Relaxed surfaces of Ca2Fe3SbP6O24 (R3)

Miller indices refer to the conventional cell with roughly a = 8.7 Å, c = 22.1 Å. A slab's termination, or an adsorbate's site, needn't be the most stable one. Unless it was free, the lattice is the bulk crystal's, which may come from another functional.

A (10-14) slab (6 Ca, 9 Fe, 72 O, 18 P and 3 Sb atoms, net moment 13.4 μB), relaxed in r2SCAN+U with the first 40 atoms held:
108
Lattice="8.5888 0 0 0 12.306 0 0 0 28.0772" pbc="T T F"
O 3.718 6.181 11.701
O 4.99 0.059 11.76
O 0.559 0.246 11.94
O 7.963 6.434 11.914
O 0.715 2.668 12.111
O 7.897 8.849 12.089
Fe 0 4.489 12.231
Sb 0 10.655 12.213
O 2.761 1.23 12.62
O 5.821 7.507 12.675
P 1.253 1.416 12.772
P 7.346 7.536 12.768
O 6.899 4.029 13.111
O 1.67 10.214 13.092
O 5.133 2.2 13.333
O 3.344 8.311 13.266
O 0.975 5.027 13.844
O 7.611 11.18 13.802
Ca 4.294 6.303 13.949
Ca 4.294 0.084 14.039
P 6.095 3.148 14.044
P 2.514 9.311 14.072
O 0.91 1.255 14.235
O 7.724 7.441 14.223
O 5.199 4.198 14.843
O 3.413 10.324 14.772
O 6.904 2.336 15.029
O 1.645 8.53 15.023
P 1.241 4.897 15.329
P 7.317 11.045 15.346
O 2.831 4.978 15.416
O 5.802 11.197 15.413
Fe 0 1.841 15.835
Fe 0 7.971 15.867
O 7.809 9.738 15.91
O 0.775 3.606 15.963
O 8.013 12.175 16.105
O 0.695 6.053 16.164
O 3.669 0.122 16.317
O 4.853 6.241 16.344
O 3.99 0.119 7.637
O 4.434 6.603 7.716
O 4.945 8.996 7.667
O 1.82 1.392 7.815
O 4.14 2.546 7.77
Sb 4.419 4.563 7.929
O 6.865 7.291 7.902
Fe 4.115 10.619 8.197
P 3.255 1.332 8.259
P 5.47 7.679 8.286
O 6.251 4.252 8.5
O 2.296 10.235 8.488
O 7.62 2.146 9.079
O 0.832 8.288 9.24
Ca 0.594 0.655 9.549
O 3.417 4.841 9.538
Ca 8.178 6.501 9.601
O 5.196 11.033 9.629
P 6.823 3.274 9.659
P 1.729 9.396 9.667
O 3.234 1.295 9.814
O 5.38 7.7 9.829
O 7.683 4.292 10.414
O 0.922 10.524 10.449
O 5.632 2.792 10.461
O 2.885 8.933 10.532
P 2.989 4.997 11.045
O 1.484 5.219 10.988
P 5.575 11.135 11.094
O 7.134 11.287 11.051
Fe 4.221 1.984 11.448
Fe 4.368 8.181 11.44
O 3.382 3.733 11.783
O 5.169 9.92 11.895
O 5.162 8.65 16.224
O 3.416 2.561 16.267
Sb 4.252 4.312 16.598
Fe 4.339 10.427 16.596
O 7.095 7.174 17.02
P 5.605 7.453 17.037
O 1.485 1.126 17.086
P 2.995 1.271 17.051
O 5.669 3.406 17.504
O 2.875 9.669 17.529
O 7.735 2.042 17.718
O 0.823 8.206 17.729
O 3.338 4.863 18.222
O 5.243 10.998 18.265
P 1.728 9.23 18.437
Ca 8.302 12.163 18.421
O 3.472 1.408 18.493
P 6.875 3.07 18.45
Ca 0.322 6.015 18.485
O 5.175 7.544 18.493
O 7.553 4.327 18.863
O 0.964 10.43 18.932
O 6.267 2.278 19.645
O 2.334 8.402 19.622
P 3.193 4.875 19.832
P 5.372 11.007 19.8
Fe 4.105 7.955 19.936
Fe 4.496 1.81 19.958
O 1.72 5.067 20.027
O 6.864 11.251 20.071
O 3.763 3.546 20.374
O 3.994 6.069 20.401
O 4.847 9.691 20.411
O 4.656 12.23 20.453

A (2-1-16) slab (8 Ca, 12 Fe, 96 O, 24 P and 4 Sb atoms, net moment 19.7 μB), relaxed in r2SCAN+U with the first 57 atoms held:
144
Lattice="12.306 0 0 -5.9945 13.6151 0 0 0 27.7912" pbc="T T F"
O 4.198 12.466 11.603
P 2.999 1.641 11.741
P 1.224 5.618 11.723
O -2.568 9.652 11.768
O -0.131 9.396 11.887
O -1.109 11.712 11.947
O -1.285 3.171 12.024
O 4.013 0.565 12.113
O 1.195 7.091 12.129
O -2.283 5.93 12.192
O 7.249 3.106 12.415
O 4.869 5.033 12.616
O 10.972 0.907 12.911
O 2.219 2.156 12.922
O 1.13 4.79 12.977
O 8.194 7.529 12.973
O 7.224 10.005 13.066
O 6.241 12.308 13.135
O -3.644 12.105 13.246
P 10.892 2.44 13.343
P 9.142 6.389 13.335
O 2 9.243 13.489
O 0.122 13.437 13.493
Fe -1.823 12.743 13.591
Sb 4.343 12.749 13.574
P -4.895 11.382 13.698
O 2.537 13.443 13.68
Ca -0.008 8.124 13.827
Ca 6.078 8.094 13.913
O 3.903 10.884 13.866
O 8.331 5.305 14.006
O 9.601 2.676 14.093
Fe 7.836 3.45 14.223
P 4.733 4.811 14.171
O -0.258 2.686 14.309
Fe 1.659 3.44 14.253
O -2.114 6.978 14.381
P 7.219 0.13 14.501
O 3.426 4.164 14.546
P 2.999 9.769 14.519
O 5.864 3.908 14.665
O 4.886 6.224 14.725
O -1.285 11.298 14.802
O 7.19 1.603 14.907
O 4.013 8.692 14.891
O 3.712 0.442 14.97
O 7.249 11.234 15.193
O 4.869 13.16 15.394
O -1.334 9.034 15.689
O 2.219 10.283 15.7
O 1.883 2.041 15.751
O 0.912 4.517 15.844
O 1.13 12.917 15.755
O -0.071 6.82 15.913
O 2.35 6.617 16.024
P 2.831 0.901 16.113
P -1.414 10.567 16.121
O 1.328 7.551 7.243
O 2.984 9.446 7.643
O 8.547 6.845 7.713
O 0.56 9.885 7.828
O 6.287 10.431 7.924
P 1.642 8.809 8.023
Sb -1.544 10.02 7.969
O -3.603 10.098 8.369
O -1.647 8.053 8.535
Fe 4.53 10.122 8.451
Ca 0.136 6.52 8.793
P -2.887 7.08 8.906
P 7.45 10.817 8.881
O -4.747 12.32 8.985
O -2.056 5.814 9.299
O 4.064 11.733 9.312
O 1.569 8.332 9.538
O 4.852 8.666 9.543
O -1.139 10.536 9.835
O 4.783 6.308 10.013
O 8.651 7.64 10.086
O 7.052 1.85 10.26
O 6.215 4.205 10.34
O 7.163 10.303 10.331
O 1.977 12.723 10.382
O 8.663 3.827 10.469
P 3.168 11.856 10.567
O 2.02 1.125 10.713
O 0.085 5.307 10.73
P 4.854 7.74 10.725
P 7.331 3.172 10.891
Fe -1.969 4.607 10.916
Sb 4.403 4.622 10.872
O 2.513 5.244 10.87
Ca -5.535 13.147 10.88
O 3.922 2.766 11.018
O 2.788 10.46 11.045
Ca 6.15 0.025 11.177
Fe 1.934 8.849 11.418
Fe 7.976 8.909 11.417
P -1.257 10.308 11.371
O 6.127 7.871 11.552
O 3.666 7.895 11.654
O 8.013 3.622 16.279
O 6.113 8.18 16.347
O 8.58 8.29 16.337
P 1.1 5.887 16.444
Sb -2.009 7.306 16.366
Fe 4.113 7.355 16.423
Ca -0.317 2.521 16.624
Ca 5.744 2.747 16.724
O 9.168 5.784 16.674
O -4.001 13.425 16.778
O -2.715 10.831 16.857
Fe -4.455 11.61 16.905
O -0.254 10.865 17.045
Fe 1.59 11.471 16.983
P 4.773 13.032 16.966
O 3.894 1.445 17.088
P 8.981 4.315 17.23
P 7.325 8.436 17.237
O 10.331 3.72 17.421
O 3.566 12.168 17.366
O 10.832 0.807 17.502
O 5.997 12.194 17.456
O 3.525 8.76 17.735
O 4.67 6.187 17.767
O 7.24 9.873 17.795
O 0.96 5.692 17.945
O -1.518 7.493 18.249
O 7.402 7.511 18.437
Ca 5.076 10.403 18.418
O 4.839 3.834 18.516
O 8.17 4.453 18.547
O 1.82 10.417 18.558
P 4.633 5.247 18.992
P 2.691 9.235 18.989
Fe 7.609 5.968 19.454
O 1.778 8.105 19.493
Fe 1.565 6.295 19.587
O 3.282 5.484 19.748
P -1.583 7.116 19.79
O 5.814 5.667 19.939
O 3.715 9.676 20.007
O 9.421 6.373 20.103
O -0.329 6.333 20.185
O -1.621 8.42 20.591

A (01-12) slab (4 Ca, 6 Fe, 48 O, 12 P and 2 Sb atoms, net moment 9.8 μB), relaxed in r2SCAN+U with the first 28 atoms held:
72
Lattice="8.5888 0 0 0 8.8131 0 0 0 27.2548" pbc="T T F"
O 5.965 0.985 11.388
O 5.199 3.647 11.587
O 7.707 8.124 11.558
Sb 4.294 1.88 11.796
Fe 0 6.268 11.784
P 1.241 3.187 12.303
P 3.023 7.576 12.299
O 3.316 0.311 12.378
O 2.831 3.103 12.387
O 0.975 4.675 12.38
O 1.507 7.515 12.453
O 0.695 2.394 13.489
O 3.718 6.859 13.455
Ca 0 0.117 13.596
O 4.853 2.221 13.682
Ca 4.294 4.617 13.659
O 7.963 6.655 13.716
O 7.055 1.577 14.69
O 7.724 4.384 14.806
P 7.346 5.841 14.848
O 5.821 5.933 14.816
O 5.204 8.777 14.773
P 5.547 1.432 14.882
Fe 0 2.76 15.394
Fe 4.294 7.199 15.417
O 3.344 5.371 15.641
O 0.839 0.9 15.685
O 2.61 8.022 15.882
O 3.924 1.628 7.529
O 0.757 6.264 7.455
Ca 0.647 8.217 8.402
O 1.565 1.455 8.56
P 3.109 1.149 8.653
O 0.847 4.078 8.709
P 1.285 5.533 8.665
O 2.819 5.61 8.724
O 3.093 8.403 8.826
Fe 4.187 6.773 9.339
Fe 0.072 2.536 9.372
O 7.669 0.72 9.491
O 5.31 5.187 9.545
O 6.958 3.335 9.804
O 5.856 7.857 9.751
O 0.7 6.326 9.918
O 3.581 1.825 10.019
P 6.15 4.397 10.514
P 6.775 8.78 10.504
O 0.795 2.411 11.093
O 3.532 6.869 11.088
O 6.959 5.291 11.456
O 1.687 3.591 15.886
O 5.04 2.22 16.072
O 7.865 6.692 16.059
P 1.816 0.236 16.67
P 2.471 4.606 16.657
O 7.85 2.943 17.184
O 5.043 7.139 17.342
O 2.662 1.232 17.446
O 1.567 5.582 17.517
O 3.386 3.958 17.734
Fe 4.346 2.13 17.786
Sb 8.495 6.649 17.823
O 1.031 8.249 17.811
O 7.342 5.164 18.418
O 5.208 0.61 18.505
P 7.402 3.453 18.537
O 7.18 7.947 18.475
O 5.836 3.275 18.649
P 5.588 7.961 18.557
Ca 4.869 5.274 18.87
O 8.177 3.114 19.727
O 5.154 7.241 19.803

A (11-26) slab (8 Ca, 12 Fe, 96 O, 24 P and 4 Sb atoms, net moment 18 μB), relaxed in r2SCAN+U with the first 56 atoms held:
144
Lattice="12.306 0 0 -5.9945 13.6151 0 0 0 27.8025" pbc="T T F"
P 3.316 1.121 11.679
P -0.944 10.742 11.698
O 2.854 6.855 11.814
O 1.512 4.701 11.931
O 0.439 6.975 11.959
O 1.572 13.165 12.043
O -0.792 9.286 12.124
O 2.653 10.453 12.131
O 2.317 2.167 12.173
O 5.344 13.353 12.392
O -4.548 11.489 12.629
O 4.22 0.639 12.879
O 4.515 8.9 12.858
O 7.541 1.824 12.973
O 6.37 4.211 13.066
O 5.295 6.474 13.082
O -0.809 11.518 13.064
O 3.924 4.351 13.23
P 7.728 0.348 13.317
P 3.465 10.006 13.325
O 0.186 3.027 13.533
O -1.665 7.232 13.504
Fe 8.288 3.649 13.572
Fe 2.158 3.659 13.601
P 5.214 4.997 13.679
O 10.055 2.897 13.783
O 8.847 5.479 13.838
Ca 0.401 8.304 13.912
O 4.346 11.068 13.948
Ca 6.62 8.333 13.997
O 8.979 0.052 14.116
P -4.453 11.603 14.128
Fe 4.806 12.952 14.234
O 2.517 9.326 14.309
Sb -1.334 12.958 14.251
O 0.563 13.575 14.328
P -0.944 2.615 14.476
P -2.678 6.609 14.457
O -3.14 12.343 14.592
O -4.482 10.189 14.709
O 6.751 12.463 14.737
O 1.572 5.038 14.821
O 11.514 1.159 14.902
O 2.653 2.326 14.909
O 8.628 7.655 14.951
O 5.344 5.226 15.17
O 7.758 3.362 15.407
O 4.515 0.773 15.636
O -1.775 6.127 15.657
O -0.809 3.391 15.842
O 1.547 7.311 15.751
O 0.376 9.699 15.844
O -0.7 11.962 15.86
O -2.071 9.839 16.008
P 3.465 1.879 16.103
P 1.733 5.836 16.095
O -0.918 8.73 7.289
O 0.161 6.493 7.626
O -2.377 6.66 7.711
O 4.27 9.71 7.767
O 6.322 5.988 7.934
P -1.062 7.402 7.997
O 3.792 5.901 8.114
Fe 1.977 6.552 8.214
Fe 8.186 6.228 8.382
O 2.169 8.405 8.481
P 5.129 5.463 8.757
P 3.339 9.425 8.849
Ca 0.265 9.786 8.844
O 5.26 4.009 9.084
O 8.618 4.657 9.285
O 2.419 10.612 9.326
O 7.826 7.712 9.431
O -0.95 7.796 9.538
O 1.496 5.934 9.885
O 4.041 8.838 10.144
O 11.556 0.933 10.193
O 5.213 6.142 10.23
O 7.663 10.058 10.182
O 6.41 12.397 10.278
O 10.658 3.547 10.355
O 3.885 12.654 10.463
P 9.46 4.439 10.579
P 7.805 8.62 10.641
O 4.336 1.729 10.752
O 0.228 11.128 10.76
Fe -4.068 11.775 10.863
Fe 2.226 11.769 10.897
P 5.239 13.2 10.884
Ca 6.134 3.055 10.981
O -2.22 11.066 10.959
O -2.344 5.804 11.074
O -3.46 13.581 11.051
Ca 0.235 2.791 11.212
P 1.553 6.11 11.39
Fe -1.564 7.474 11.413
Sb 4.66 7.529 11.431
O 6.547 8.232 11.548
O 8.439 3.829 11.554
O -3.32 8.388 11.569
O 4.669 12.744 16.284
O 6.508 8.333 16.397
Fe -3.793 8.994 16.434
Fe 2.307 9.109 16.423
P -0.778 10.499 16.416
O 4.031 8.182 16.455
Ca 0.65 0.038 16.713
Ca 6.893 0.193 16.711
O 4.375 2.972 16.711
O 3.259 10.701 16.755
P 7.836 3.403 16.913
Fe 4.777 4.813 16.874
Sb -1.318 4.873 16.95
O 2.989 5.514 16.885
O 2.523 1.283 17.109
O 0.554 5.384 17.091
P 5.277 8.035 17.281
P 3.76 12.036 17.301
O 9.197 4.156 17.401
O 7.761 2.051 17.54
O 6.739 4.341 17.506
O 8.963 7.266 17.705
O 2.587 12.873 17.731
O 5.371 6.565 17.804
O -0.627 10.772 17.904
O -4.042 9.899 18.019
O 1.569 8.831 18.24
O -4.301 12.382 18.221
O 4.784 11.785 18.496
O -1.445 5.826 18.615
O 5.334 8.899 18.569
Ca 7.275 6.042 18.828
P -2.443 7.04 18.947
P -4.098 11.112 18.98
O -1.548 8.222 19.228
Fe -1.249 10.04 19.501
P 1.745 9.326 19.668
O 2.804 10.432 19.769
O -2.786 11.056 19.825
Sb 5.05 10.412 19.887
O 7.053 10.838 19.976
O 8.998 6.592 20.093
O 0.435 9.848 20.296
O 2.403 8.264 20.572
